Relaxed structures: Ti4Co

Superlattices of Ti4Co and Ti4Ir were built with (100) interfaces. Each has n planes of Co and then n of Ir, and n was varied. Indices refer to the conventional cell of the ordered crystal (I4/m). On the cubic axes of the simpler crystal in which Ti and Co aren't told apart, (100) is of the type {210}. Each stands free: its atoms and lattice relaxed, so the two kinds of layer share one in-plane lattice. The two pure crystals are given unstrained, in the same structure.

Ti4Co (I4/m), relaxed in PBEsol (VASP):
{"group": "I4/m", "cell": {"a": 6.996, "c": 3.018}, "sites": [["Co", "2a", 0, 0, 0], ["Ti", "8h", 0.088, 0.7195, 0.5]]}

Ti4Co (I4/m), relaxed in SG4 (VASP):
{"group": "I4/m", "cell": {"a": 7.013, "c": 3.025}, "sites": [["Co", "2a", 0, 0, 0], ["Ti", "8h", 0.0879, 0.7197, 0.5]]}

Ti8CoIr (P4/m), 1 + 1 superlattice, relaxed in PBEsol (VASP):
{"group": "P4/m", "cell": {"a": 7.074, "c": 3.022}, "sites": [["Co", "1d", 0.5, 0.5, 0.5], ["Ir", "1a", 0, 0, 0], ["Ti", "4j", 0.2264, 0.5939, 0], ["Ti", "4k", 0.0869, 0.2972, 0.5]]}

Ti8CoIr (P4/m), 1 + 1 superlattice, relaxed in SG4 (VASP):
{"group": "P4/m", "cell": {"a": 7.087, "c": 3.028}, "sites": [["Co", "1d", 0.5, 0.5, 0.5], ["Ir", "1a", 0, 0, 0], ["Ti", "4j", 0.2265, 0.5938, 0], ["Ti", "4k", 0.0868, 0.2967, 0.5]]}

Ti8CoIr (P21/m), 2 + 2 superlattice, relaxed in PBEsol (VASP):
{"group": "P2_1/m", "cell": {"a": 7.071, "b": 3.023, "c": 14.144, "beta": 90.08}, "sites": [["Co", "2e", 0.2478, 0.25, 0.6231], ["Ir", "2e", 0.252, 0.25, 0.1272], ["Ti", "2e", 0.0268, 0.25, 0.4212], ["Ti", "2e", 0.0417, 0.25, 0.9196], ["Ti", "2e", 0.1543, 0.75, 0.762], ["Ti", "2e", 0.1643, 0.75, 0.2742], ["Ti", "2e", 0.3387, 0.75, 0.4827], ["Ti", "2e", 0.3431, 0.75, 0.9809], ["Ti", "2e", 0.4531, 0.25, 0.8268], ["Ti", "2e", 0.4771, 0.25, 0.3326]]}

Ti8CoIr (P21/m), 2 + 2 superlattice, relaxed in SG4 (VASP):
{"group": "P2_1/m", "cell": {"a": 7.087, "b": 3.03, "c": 14.172, "beta": 90.09}, "sites": [["Co", "2e", 0.2478, 0.25, 0.6231], ["Ir", "2e", 0.2521, 0.25, 0.1271], ["Ti", "2e", 0.0265, 0.25, 0.4211], ["Ti", "2e", 0.0412, 0.25, 0.9196], ["Ti", "2e", 0.1542, 0.75, 0.762], ["Ti", "2e", 0.1647, 0.75, 0.2739], ["Ti", "2e", 0.3387, 0.75, 0.4827], ["Ti", "2e", 0.3429, 0.75, 0.9812], ["Ti", "2e", 0.4534, 0.25, 0.827], ["Ti", "2e", 0.4776, 0.25, 0.3325]]}

Ti4Ir (I4/m), relaxed in PBEsol (VASP):
{"group": "I4/m", "cell": {"a": 7.132, "c": 3.041}, "sites": [["Ir", "2a", 0, 0, 0], ["Ti", "8h", 0.0934, 0.7105, 0.5]]}

Ti4Ir (I4/m), relaxed in SG4 (VASP):
{"group": "I4/m", "cell": {"a": 7.143, "c": 3.047}, "sites": [["Ir", "2a", 0, 0, 0], ["Ti", "8h", 0.0933, 0.7109, 0.5]]}
